Relaxed point defects in IrS4 (C2/m)

Each is one defect in a periodic cell, named by the atoms that it adds and removes. Nearby atoms may have rearranged, and its site needn't be the most stable one. Unless it was free, the lattice is the bulk crystal's, which may come from another functional.

One Ir vacancy (Ir11S48, net moment 1 μB), relaxed in r2SCAN:
59
Lattice="-9.9664 0 -0.2624 14.9496 -9.6943 0.3936 11.6026 -9.6943 12.5846" pbc="T T T"
Ir -2.468 -1.671 -0.059
Ir 7.434 -5.013 0.206
Ir 12.457 -8.079 0.329
S -0.838 -3.283 0.626
S 4.104 -6.39 0.726
S 9.204 -9.748 0.919
S -3.737 -3.296 1.139
S 1.239 -6.444 1.26
S 6.129 -9.71 1.424
S 2.834 -3.171 1.757
S 12.808 -9.712 2.041
S 7.951 -6.382 1.998
S 1.198 -3.192 3.033
S -2.873 -3.252 3.064
S 6.343 -6.56 3.183
S 2.13 -6.456 3.181
S 11.132 -9.716 3.282
S 6.994 -9.618 3.261
S 0.472 -6.458 4.445
S 5.385 -9.699 4.591
S 10.411 -12.931 4.707
S 12.029 -9.699 5.212
S 7.112 -6.456 5.155
S 17.04 -12.916 5.352
S 4.174 -6.456 5.602
S 9.142 -9.689 5.731
S 14.135 -12.932 5.866
Ir 5.801 -8.078 6.293
Ir 10.784 -14.536 6.426
Ir 10.772 -11.308 6.424
Ir 10.784 -8.078 6.424
Ir 15.779 -14.542 6.557
Ir 15.768 -11.314 6.555
S 2.459 -6.467 6.855
S 7.428 -9.7 6.985
S 12.416 -12.917 7.114
S 4.489 -9.699 7.431
S -0.428 -6.456 7.375
S 9.511 -12.933 7.628
S 6.217 -6.456 7.995
S 11.129 -9.697 8.141
S 16.14 -12.919 8.273
S 9.471 -9.7 9.405
S 5.255 -9.595 9.404
S 14.474 -12.904 9.523
S 10.404 -12.963 9.553
S 19.558 -16.232 9.719
S 15.419 -16.134 9.697
S 3.646 -9.779 10.586
S 8.768 -12.986 10.83
S 13.743 -16.139 10.939
S 10.362 -9.713 11.327
S 15.338 -12.862 11.447
S 20.422 -16.139 11.556
S 7.498 -9.767 11.86
S 12.438 -12.875 11.961
S 17.345 -16.101 12.058
Ir 4.166 -11.144 12.38
Ir 14.069 -14.486 12.646
